Relaxed structures from a DFT study of interstitial H near the interface of SiO2 on Si(001) (model 2)

They can include metastable forms and reference structures, such as a clean host or a free molecule. Learned potentials proposed many of the starting structures, and made any amorphous part.

A periodic cell (H7O84Si167, charge -1), relaxed in r2SCAN:
258
Lattice="12.1738 0 0 0 12.1738 0 0.0833 -0.0539 29.9199" pbc="T T T"
H 0.014 8.195 0.122
H 10.094 5.449 0.218
Si 9.137 6.725 0.263
O 8.094 8.081 0.516
Si 7.05 10.736 0.535
Si 4.107 5.247 0.67
Si 0.938 0.421 0.827
Si 10.013 3.2 1.039
H 3.541 1.222 1.13
O 3.868 6.8 1.056
Si 11.16 7.812 1.119
Si 4.927 1.752 1.225
Si 0.015 4.126 1.244
O 2.041 11.424 1.154
O 8.128 5.891 1.338
Si 10.897 11.708 1.28
Si 7.443 8.79 1.836
O 3.009 9.104 1.906
Si 6.169 0.045 2.209
Si 1.141 2.352 2.298
Si 8.63 4.668 2.29
Si 9.897 1.276 2.431
Si 4.748 3.753 2.376
Si 3.571 7.65 2.421
Si 12.067 6.114 2.475
Si 11.045 9.712 2.479
Si 2.531 10.571 2.463
Si 5.659 7.974 3.452
Si 7.956 0.664 3.625
Si 6.719 4.214 3.614
Si 9.076 9.183 3.601
Si 4.379 11.493 3.614
Si 2.965 3 3.683
Si 1.817 6.675 3.713
Si 10.289 5.45 3.822
Si 11.641 1.824 3.859
Si 0.667 10.251 3.852
Si 6.135 6.119 4.903
Si 3.692 1.158 4.979
Si 7.306 2.429 5.033
Si 9.66 7.348 5.038
Si 4.976 9.684 4.983
Si 8.512 10.982 4.997
Si 2.41 4.837 5.06
Si 0.058 12.13 5.132
Si 10.987 3.657 5.162
Si 1.241 8.434 5.17
Si 4.304 5.476 6.321
Si 1.904 0.572 6.421
Si 5.487 1.804 6.381
Si 9.126 3.026 6.431
Si 7.873 6.701 6.398
Si 11.517 7.884 6.431
Si 3.133 9.088 6.391
Si 6.721 10.353 6.389
Si 10.345 11.536 6.397
Si 0.631 4.268 6.491
Si 4.894 3.654 7.727
Si 6.103 -0.014 7.75
Si 9.752 1.185 7.764
Si 1.267 2.401 7.781
Si 8.512 4.87 7.763
Si 12.157 6.088 7.819
Si 3.691 7.27 7.75
Si 7.292 8.527 7.762
Si 10.95 9.725 7.777
Si 2.499 10.915 7.763
Si 7.932 0.575 9.113
Si 11.597 1.771 9.121
Si 3.081 3.036 9.127
Si 6.703 4.245 9.129
Si 1.844 6.713 9.126
Si 5.479 7.914 9.132
Si 9.12 9.116 9.122
Si 0.636 10.327 9.108
Si 4.298 11.559 9.129
Si 10.331 5.457 9.153
Si 3.679 1.197 10.497
Si 7.3 2.382 10.468
Si 10.954 3.594 10.464
Si 2.452 4.873 10.464
Si 6.11 6.096 10.478
Si 9.735 7.312 10.489
Si 1.234 8.533 10.508
Si 4.878 9.747 10.498
Si 8.538 10.938 10.493
Si 0.035 12.126 10.51
Si 9.128 2.955 11.816
Si 0.61 4.245 11.791
Si 4.284 5.48 11.821
Si 6.706 10.362 11.846
Si 1.869 0.559 11.878
Si 5.496 1.786 11.87
Si 7.921 6.726 11.854
Si 11.552 7.935 11.854
Si 3.051 9.179 11.873
Si 10.375 11.496 11.871
Si 1.256 2.435 13.142
Si 8.509 4.819 13.095
Si 12.129 6.066 13.131
Si 3.694 7.329 13.148
Si 9.722 1.129 13.211
Si 4.912 3.652 13.177
Si 7.36 8.595 13.224
Si 10.986 9.715 13.326
Si 6.044 12.121 13.267
Si 2.438 10.938 13.354
Si 1.805 6.731 14.382
Si 11.606 1.789 14.454
Si 3.089 3.031 14.501
Si 6.748 4.262 14.53
Si 10.278 5.423 14.468
Si 5.525 7.954 14.515
Si 7.88 0.512 14.6
Si 9.144 9.159 14.712
Si 0.604 10.34 14.77
Si 4.275 11.495 14.753
Si 2.545 4.973 15.692
Si 10.974 3.595 15.78
Si 6.359 6.196 15.818
Si 7.404 2.437 15.854
Si 9.408 7.106 15.878
Si 12.153 0.138 16.022
Si 3.671 1.276 15.964
Si 1.16 8.341 15.976
Si 4.864 9.563 16.119
Si 8.495 10.981 16.163
O 7.873 6.646 16.444
Si 0.614 4.474 16.951
Si 4.224 6.025 17.029
Si 11.491 7.278 17.137
Si 5.57 1.98 17.199
Si 9.353 2.602 17.189
Si 10.105 0.276 17.257
Si 1.799 0.899 17.347
Si 3.212 8.217 17.289
Si 6.751 9.952 17.547
O 12.131 5.844 17.607
O 5.316 3.324 18.083
H 2.166 11.943 18.238
O 6.031 0.843 18.258
Si 1.457 2.986 18.51
O 11.338 8.069 18.543
O 9.131 3.376 18.647
Si 4.263 4.392 18.695
O 2.995 8.527 18.894
O 2.888 3.592 19.035
Si 6.021 11.6 19.022
O 9.906 10.16 19.17
O 8.834 7.843 19.432
Si 7.278 8.386 19.353
Si 10.487 11.653 19.414
O 6.25 7.115 19.489
Si 10.242 8.642 19.558
O 4.525 11.369 19.616
O 0.47 2.91 19.795
O 12.058 11.676 19.871
O 4.867 4.929 20.096
Si 8.897 3.206 20.246
O 7.059 11.689 20.27
O 7.89 1.972 20.496
Si 2.933 8.329 20.502
Si 5.372 6.36 20.647
H 7.052 9.193 20.573
O 9.641 0.057 20.673
O 2.327 0.029 20.808
O 1.435 7.91 20.944
Si 8.112 0.465 21.036
O 10.307 2.878 20.96
O 8.235 4.495 20.976
O 4.065 7.264 20.989
O 10.97 8.674 20.991
Si 3.655 11.272 20.972
Si 11.891 2.744 21.207
O 3.239 9.737 21.214
Si 0.752 12.097 21.189
Si 12.191 7.905 21.729
O 0.163 1.303 21.785
O 11.701 6.369 21.785
O 6.303 5.998 21.928
O 4.566 11.719 22.218
O 0.124 3.853 22.29
Si 7.321 4.781 22.303
O 0.658 10.963 22.308
H 7.922 0.356 22.483
O 6.561 3.405 22.726
Si 11.981 5.287 22.942
O 0.117 8.617 23.19
O 8.209 5.213 23.587
Si 12.22 10.194 23.575
O 4.943 1.576 23.742
O 1.101 5.811 23.727
Si 4.597 0.006 23.764
O 10.706 10.732 23.783
O 10.768 5.296 23.985
Si 6.091 2.644 24.084
O 3.138 11.896 24.401
Si 9.395 4.771 24.611
O 5.72 11.41 24.616
O 9.534 3.154 24.683
O 7.309 1.855 24.819
O 8.2 10.597 24.758
O 5.516 6.36 24.92
O 6.266 8.881 24.926
O 0.961 10.489 24.884
O 3.183 5.18 24.966
Si 9.713 11.077 25.019
O 5.465 3.751 25.063
O 9.633 0.521 25.2
Si 1.613 5.413 25.194
Si 6.715 10.376 25.34
Si 8.819 1.907 25.422
Si 4.684 5.088 25.477
Si 2.385 10.983 25.497
O 0.91 4.001 25.622
Si 6.003 7.59 25.848
O 3.309 9.717 25.894
O 9.179 5.418 26.072
O 1.29 6.64 26.202
O 10.309 10.183 26.22
O 2.889 2.514 26.499
O 7.352 7.206 26.631
O 0.437 1.571 26.831
Si 1.351 2.934 26.771
O 4.84 7.901 26.928
O 2.162 11.794 26.871
O 8.776 2.233 26.996
O 6.668 10.525 26.967
O 4.646 5.142 27.092
H 3.587 2.597 27.159
Si 8.218 5.991 27.258
Si 3.729 9 27.298
O 12.015 8.511 27.492
Si 1.087 7.442 27.604
Si 11.131 9.886 27.574
Si 0.908 0.247 27.676
O 7.218 4.766 27.665
O 12.024 11.217 27.828
O 2.419 8.313 27.944
O 5.355 2.891 28.066
Si 5.7 4.485 28.115
O 1.149 3.701 28.159
O 5.518 0.283 28.261
O 4.428 10.051 28.324
Si 5.852 10.856 28.363
O 9.292 0.191 28.506
Si 8.877 1.757 28.525
O 8.996 6.544 28.53
O 0.922 6.283 28.734
O 10.021 9.829 28.761
Si 5.851 1.673 29.033
O 1.291 0.743 29.171
O 7.443 1.869 29.257
Si 1.296 4.796 29.322
O 9.867 2.709 29.368
O 5.461 5.11 29.576
Si 9.401 11.121 29.59
O 2.866 4.717 29.782

A periodic cell (H7O84Si167, net moment 1 μB), relaxed in r2SCAN:
258
Lattice="12.1738 0 0 0 12.1738 0 0.0833 -0.0539 29.9199" pbc="T T T"
H 12.148 8.192 0.066
Si 9.097 6.943 0.207
Si 7.008 10.733 0.526
Si 4.172 5.267 0.596
O 7.857 7.877 0.706
Si 0.917 0.409 0.818
O 8.693 5.524 0.876
H 3.502 1.225 1.123
H 11.083 3.66 1.148
O 3.822 6.78 1.052
Si 11.175 7.773 1.091
Si 4.89 1.746 1.218
Si 9.71 2.83 1.161
O 2.018 11.42 1.154
Si 10.89 11.628 1.245
Si 0.483 4.315 1.323
Si 7.304 8.827 1.942
O 2.97 9.097 1.878
Si 6.119 0.03 2.21
Si 8.645 4.598 2.231
Si 1.142 2.322 2.318
Si 4.69 3.76 2.335
Si 3.522 7.646 2.41
Si 9.841 1.034 2.541
Si 12.07 6.151 2.526
Si 10.981 9.657 2.472
Si 2.492 10.556 2.461
Si 6.665 4.303 3.532
Si 5.566 7.999 3.506
Si 9.014 9.187 3.623
Si 4.328 11.491 3.62
Si 7.862 0.602 3.691
Si 2.948 3.001 3.696
Si 11.593 1.832 3.847
Si 10.25 5.428 3.795
Si 1.797 6.725 3.762
Si 0.62 10.228 3.839
Si 6.086 6.134 4.916
Si 3.677 1.165 4.989
Si 7.281 2.487 4.976
Si 9.62 7.331 5.027
Si 4.917 9.711 5.023
Si 2.373 4.845 5.058
Si 8.457 10.959 5.061
Si 0.029 12.128 5.112
Si 10.945 3.656 5.16
Si 1.216 8.465 5.215
Si 4.26 5.484 6.331
Si 1.876 0.572 6.416
Si 5.48 1.833 6.362
Si 9.084 3.032 6.423
Si 7.838 6.698 6.402
Si 11.477 7.884 6.434
Si 3.096 9.115 6.437
Si 6.672 10.335 6.436
Si 10.321 11.543 6.403
Si 0.598 4.271 6.487
Si 6.084 0.011 7.749
Si 4.864 3.66 7.728
Si 9.719 1.194 7.762
Si 1.233 2.402 7.775
Si 8.48 4.871 7.766
Si 12.122 6.088 7.82
Si 3.656 7.276 7.765
Si 7.258 8.512 7.787
Si 10.919 9.729 7.781
Si 2.468 10.94 7.791
Si 7.909 0.581 9.12
Si 11.566 1.779 9.12
Si 3.049 3.038 9.124
Si 6.671 4.249 9.133
Si 1.809 6.715 9.132
Si 9.092 9.12 9.13
Si 0.604 10.332 9.119
Si 4.279 11.585 9.135
Si 10.3 5.458 9.157
Si 5.446 7.906 9.151
Si 3.654 1.211 10.508
Si 7.276 2.389 10.473
Si 10.929 3.599 10.469
Si 2.425 4.875 10.465
Si 6.083 6.093 10.492
Si 9.713 7.316 10.494
Si 1.209 8.537 10.515
Si 4.856 9.759 10.497
Si 8.513 10.944 10.5
Si 12.178 12.134 10.514
Si 9.104 2.96 11.821
Si 0.586 4.248 11.796
Si 4.257 5.478 11.828
Si 1.843 0.565 11.881
Si 5.473 1.796 11.878
Si 7.9 6.729 11.858
Si 11.53 7.937 11.861
Si 3.031 9.186 11.872
Si 6.682 10.368 11.85
Si 10.35 11.503 11.878
Si 1.236 2.44 13.147
Si 8.491 4.825 13.099
Si 12.111 6.069 13.138
Si 3.676 7.335 13.147
Si 9.7 1.135 13.218
Si 4.891 3.658 13.188
Si 7.34 8.599 13.225
Si 10.968 9.72 13.329
Si 6.023 12.128 13.27
Si 2.418 10.944 13.355
Si 1.791 6.736 14.386
Si 11.587 1.793 14.458
Si 3.069 3.035 14.509
Si 6.732 4.269 14.535
Si 10.261 5.425 14.475
Si 5.507 7.956 14.516
Si 7.859 0.518 14.605
Si 9.125 9.162 14.71
Si 0.588 10.344 14.772
Si 4.257 11.5 14.754
Si 2.531 4.98 15.7
Si 10.962 3.598 15.786
Si 6.343 6.201 15.825
Si 7.391 2.447 15.858
Si 9.393 7.111 15.88
Si 12.14 0.141 16.023
Si 3.659 1.28 15.969
Si 1.152 8.347 15.979
Si 4.852 9.568 16.117
Si 8.478 10.981 16.16
O 7.857 6.654 16.445
Si 0.599 4.482 16.961
Si 4.212 6.028 17.04
Si 11.48 7.289 17.135
Si 5.558 1.988 17.202
Si 9.344 2.597 17.192
Si 10.091 0.266 17.254
Si 1.786 0.905 17.347
Si 3.206 8.224 17.294
Si 6.742 9.952 17.545
O 12.112 5.853 17.613
O 5.298 3.324 18.096
O 6.039 0.847 18.246
H 2.151 11.947 18.236
Si 1.448 2.991 18.515
O 11.333 8.1 18.529
O 9.135 3.365 18.654
Si 4.253 4.397 18.713
O 3.01 8.544 18.899
Si 6.022 11.607 19.017
O 2.873 3.604 19.051
O 9.875 10.156 19.212
Si 7.279 8.381 19.343
O 8.831 7.827 19.417
Si 10.471 11.648 19.412
O 6.247 7.114 19.482
Si 10.233 8.633 19.562
O 4.524 11.389 19.61
O 0.456 2.891 19.795
O 12.045 11.663 19.854
O 4.865 4.934 20.112
Si 8.898 3.212 20.253
O 7.059 11.699 20.266
O 7.878 1.991 20.518
Si 2.95 8.345 20.506
H 7.062 9.191 20.564
O 9.639 0.085 20.665
Si 5.38 6.367 20.652
O 2.314 0.03 20.788
O 1.448 7.934 20.942
Si 8.107 0.476 21.035
O 10.303 2.888 20.981
O 8.248 4.517 20.967
O 4.076 7.276 20.998
O 10.961 8.625 20.995
Si 3.652 11.29 20.963
Si 11.887 2.725 21.21
O 3.264 9.751 21.223
Si 0.741 12.082 21.168
Si 12.207 7.892 21.726
O 0.142 1.276 21.782
O 11.77 6.341 21.795
O 6.325 6.02 21.93
O 4.548 11.77 22.211
O 0.151 3.815 22.301
Si 7.36 4.817 22.303
O 0.66 10.935 22.277
H 7.92 0.351 22.483
O 6.602 3.45 22.757
Si 12.061 5.259 22.946
O 0.118 8.602 23.192
O 8.288 5.253 23.566
Si 12.227 10.184 23.555
O 1.218 5.739 23.706
Si 4.593 0.045 23.756
O 4.974 1.609 23.754
O 10.718 10.735 23.776
O 10.864 5.299 24.014
Si 6.135 2.662 24.094
O 3.13 11.967 24.405
Si 9.461 4.816 24.603
O 5.698 11.409 24.598
O 9.561 3.201 24.736
O 7.355 1.849 24.8
O 8.207 10.694 24.752
O 5.634 6.375 24.923
O 6.367 8.897 24.939
O 0.973 10.492 24.859
Si 9.737 11.115 25.006
O 5.532 3.755 25.11
O 3.274 5.211 25.091
O 9.707 0.56 25.197
Si 1.685 5.403 25.201
Si 6.731 10.422 25.328
Si 8.855 1.923 25.42
Si 4.801 5.121 25.52
Si 2.389 11.009 25.469
O 1 3.994 25.653
O 3.351 9.76 25.835
Si 6.072 7.618 25.862
O 9.249 5.508 26.055
O 1.286 6.654 26.157
O 10.297 10.199 26.215
O 2.901 2.458 26.709
O 7.384 7.243 26.73
O 0.443 1.581 26.844
Si 1.363 2.939 26.837
O 4.865 7.938 26.887
O 2.133 11.765 26.871
O 8.765 2.205 27.008
O 6.667 10.578 26.959
O 4.857 5.227 27.131
Si 3.747 9.035 27.237
H 3.616 2.794 27.26
Si 8.324 6.046 27.269
Si 1.11 7.474 27.543
O 12.018 8.52 27.466
Si 11.122 9.884 27.557
Si 0.895 0.241 27.673
O 7.404 4.798 27.767
O 2.429 8.359 27.869
O 11.992 11.223 27.852
O 5.454 2.967 28.107
O 5.437 0.312 28.231
O 1.069 3.735 28.203
Si 5.865 4.544 28.178
O 4.418 10.067 28.298
Si 5.818 10.897 28.333
O 9.249 0.088 28.448
Si 8.831 1.651 28.504
O 9.187 6.636 28.511
O 0.997 6.338 28.705
O 10.005 9.759 28.752
Si 5.817 1.675 29.028
O 1.271 0.739 29.172
O 7.415 1.738 29.268
Si 1.48 4.875 29.258
O 9.792 2.549 29.442
O 3.106 4.772 29.444
O 5.639 5.179 29.647
Si 9.372 11.059 29.569

A periodic cell (H7O84Si167, charge +1), relaxed in r2SCAN:
258
Lattice="12.1738 0 0 0 12.1738 0 0.0833 -0.0539 29.9199" pbc="T T T"
H 0.001 8.206 0.063
Si 9.103 6.96 0.187
Si 7.008 10.727 0.519
Si 4.141 5.256 0.628
O 7.861 7.881 0.697
Si 0.928 0.39 0.795
O 8.72 5.542 0.88
H 3.515 1.223 1.127
H 11.011 3.815 1.056
O 3.819 6.781 1.054
Si 11.186 7.786 1.071
O 2.038 11.415 1.135
Si 4.903 1.746 1.212
Si 9.67 2.829 1.171
Si 10.906 11.617 1.221
Si 0.345 4.243 1.324
Si 7.31 8.83 1.936
O 2.976 9.096 1.878
Si 6.136 0.034 2.202
Si 8.662 4.644 2.247
Si 1.143 2.29 2.318
Si 4.712 3.754 2.345
Si 3.536 7.651 2.41
Si 9.903 1.03 2.547
Si 12.071 6.16 2.52
Si 10.991 9.658 2.47
Si 2.508 10.56 2.45
Si 6.681 4.293 3.549
Si 5.579 8.004 3.503
Si 9.02 9.191 3.615
Si 4.342 11.495 3.614
Si 7.88 0.63 3.674
Si 2.957 3.01 3.697
Si 10.27 5.447 3.817
Si 1.818 6.712 3.757
Si 0.634 10.231 3.829
Si 11.628 1.83 3.882
Si 6.102 6.144 4.915
Si 3.676 1.162 4.982
Si 7.298 2.488 4.989
Si 9.625 7.349 5.037
Si 4.927 9.715 5.019
Si 8.477 10.972 5.044
Si 2.38 4.843 5.068
Si 0.041 12.113 5.13
Si 10.956 3.661 5.173
Si 1.216 8.46 5.2
Si 4.276 5.484 6.33
Si 1.886 0.572 6.423
Si 5.479 1.836 6.358
Si 9.095 3.036 6.436
Si 7.847 6.704 6.408
Si 11.487 7.887 6.437
Si 3.101 9.108 6.424
Si 6.686 10.35 6.421
Si 10.327 11.544 6.409
Si 0.607 4.273 6.499
Si 6.089 0.014 7.746
Si 4.874 3.662 7.729
Si 9.729 1.195 7.77
Si 1.241 2.401 7.782
Si 8.489 4.877 7.774
Si 12.13 6.093 7.827
Si 3.667 7.279 7.762
Si 7.27 8.526 7.782
Si 10.926 9.73 7.787
Si 2.475 10.932 7.788
Si 7.913 0.586 9.121
Si 11.575 1.78 9.127
Si 3.058 3.041 9.127
Si 6.679 4.252 9.137
Si 1.821 6.718 9.133
Si 5.456 7.915 9.145
Si 9.1 9.123 9.134
Si 0.612 10.334 9.121
Si 4.285 11.581 9.132
Si 10.309 5.463 9.164
Si 3.66 1.209 10.505
Si 7.282 2.392 10.476
Si 10.936 3.601 10.473
Si 2.433 4.877 10.467
Si 6.091 6.1 10.489
Si 9.719 7.32 10.499
Si 1.216 8.539 10.517
Si 4.863 9.761 10.498
Si 8.519 10.948 10.501
Si 12.185 12.135 10.518
Si 9.11 2.962 11.824
Si 0.594 4.251 11.798
Si 4.265 5.484 11.827
Si 1.851 0.567 11.883
Si 5.478 1.796 11.878
Si 7.905 6.733 11.861
Si 11.537 7.94 11.863
Si 3.037 9.189 11.874
Si 6.688 10.37 11.852
Si 10.356 11.505 11.88
Si 1.242 2.442 13.148
Si 8.495 4.828 13.101
Si 12.117 6.072 13.14
Si 3.681 7.338 13.149
Si 9.705 1.137 13.22
Si 4.896 3.661 13.186
Si 7.345 8.602 13.228
Si 10.973 9.723 13.332
Si 6.027 12.129 13.272
Si 2.424 10.946 13.357
Si 1.796 6.739 14.387
Si 11.592 1.795 14.459
Si 3.075 3.039 14.51
Si 6.735 4.271 14.535
Si 10.265 5.427 14.474
Si 5.511 7.96 14.518
Si 7.863 0.519 14.606
Si 9.129 9.166 14.713
Si 0.593 10.347 14.774
Si 4.262 11.502 14.757
Si 2.537 4.982 15.7
Si 10.966 3.6 15.785
Si 6.346 6.203 15.826
Si 7.394 2.448 15.856
Si 9.396 7.113 15.881
Si 12.142 0.143 16.024
Si 3.662 1.283 15.969
Si 1.154 8.349 15.981
Si 4.855 9.57 16.121
Si 8.48 10.983 16.164
O 7.862 6.654 16.442
Si 0.604 4.483 16.96
Si 4.216 6.031 17.042
Si 11.482 7.289 17.138
Si 5.562 1.99 17.204
Si 9.346 2.601 17.191
Si 10.093 0.272 17.255
Si 1.789 0.905 17.348
Si 3.208 8.226 17.297
Si 6.744 9.953 17.549
O 12.117 5.854 17.609
O 5.303 3.327 18.094
O 6.04 0.846 18.246
H 2.156 11.943 18.232
Si 1.45 2.991 18.515
O 11.333 8.095 18.533
O 9.132 3.37 18.65
Si 4.256 4.397 18.713
O 3.007 8.543 18.9
O 2.876 3.602 19.047
Si 6.021 11.608 19.02
O 9.878 10.16 19.197
O 8.83 7.831 19.421
Si 7.277 8.381 19.35
Si 10.471 11.651 19.412
O 6.247 7.113 19.49
Si 10.232 8.639 19.561
O 4.522 11.388 19.609
O 0.457 2.896 19.794
O 12.045 11.667 19.857
O 4.863 4.934 20.113
Si 8.895 3.212 20.248
O 7.055 11.698 20.27
O 7.876 1.989 20.511
Si 2.946 8.344 20.509
H 7.059 9.194 20.569
O 9.637 0.081 20.667
Si 5.375 6.366 20.655
O 2.315 0.033 20.79
O 1.445 7.932 20.945
Si 8.105 0.477 21.034
O 10.3 2.886 20.975
O 8.242 4.513 20.968
O 4.072 7.275 21.001
O 10.962 8.645 20.993
Si 3.65 11.29 20.962
Si 11.883 2.728 21.206
O 3.259 9.752 21.224
Si 0.742 12.088 21.169
Si 12.2 7.9 21.722
O 0.144 1.283 21.783
O 11.747 6.352 21.79
O 6.314 6.012 21.938
O 4.547 11.769 22.211
O 0.137 3.823 22.298
Si 7.352 4.811 22.302
O 0.662 10.944 22.283
H 7.919 0.36 22.483
O 6.604 3.44 22.767
Si 12.041 5.269 22.936
O 0.112 8.605 23.192
O 8.277 5.252 23.567
Si 12.224 10.187 23.552
O 1.197 5.753 23.699
Si 4.59 0.04 23.755
O 4.97 1.603 23.767
O 10.715 10.741 23.777
O 10.854 5.305 24.018
Si 6.131 2.656 24.103
O 3.13 11.952 24.409
Si 9.452 4.81 24.596
O 5.695 11.409 24.605
O 9.56 3.195 24.723
O 7.346 1.853 24.834
O 8.204 10.681 24.752
O 5.626 6.368 24.938
O 6.348 8.895 24.934
O 0.963 10.487 24.865
Si 9.732 11.111 25.003
O 5.523 3.751 25.119
O 3.262 5.202 25.054
O 9.694 0.554 25.216
Si 1.675 5.396 25.181
Si 6.727 10.416 25.322
Si 8.856 1.926 25.422
Si 4.78 5.114 25.508
Si 2.384 10.993 25.465
O 0.996 3.981 25.631
O 3.334 9.736 25.843
Si 6.064 7.619 25.862
O 9.231 5.484 26.058
O 1.286 6.628 26.168
O 10.294 10.195 26.215
O 2.883 2.425 26.701
O 7.385 7.255 26.722
O 0.43 1.559 26.823
Si 1.349 2.916 26.803
O 4.866 7.931 26.903
O 2.135 11.749 26.872
O 8.801 2.233 27.016
O 6.669 10.563 26.958
O 4.79 5.204 27.128
H 3.614 2.784 27.214
Si 3.739 9.022 27.244
Si 8.308 6.045 27.257
Si 1.104 7.46 27.542
O 12.015 8.508 27.469
Si 11.121 9.876 27.55
Si 0.894 0.228 27.659
O 7.363 4.819 27.771
O 2.428 8.331 27.885
O 11.992 11.211 27.861
O 5.448 2.955 28.093
O 5.47 0.307 28.239
O 1.036 3.707 28.177
Si 5.824 4.539 28.159
O 4.41 10.068 28.297
Si 5.819 10.884 28.325
O 9.25 0.101 28.454
Si 8.844 1.663 28.502
O 9.183 6.626 28.501
O 0.96 6.318 28.709
O 10.003 9.756 28.75
Si 5.832 1.678 29.023
O 1.268 0.743 29.158
Si 1.389 4.84 29.244
O 7.434 1.778 29.277
O 9.816 2.547 29.47
O 2.978 4.722 29.609
O 5.564 5.161 29.627
Si 9.368 11.057 29.559
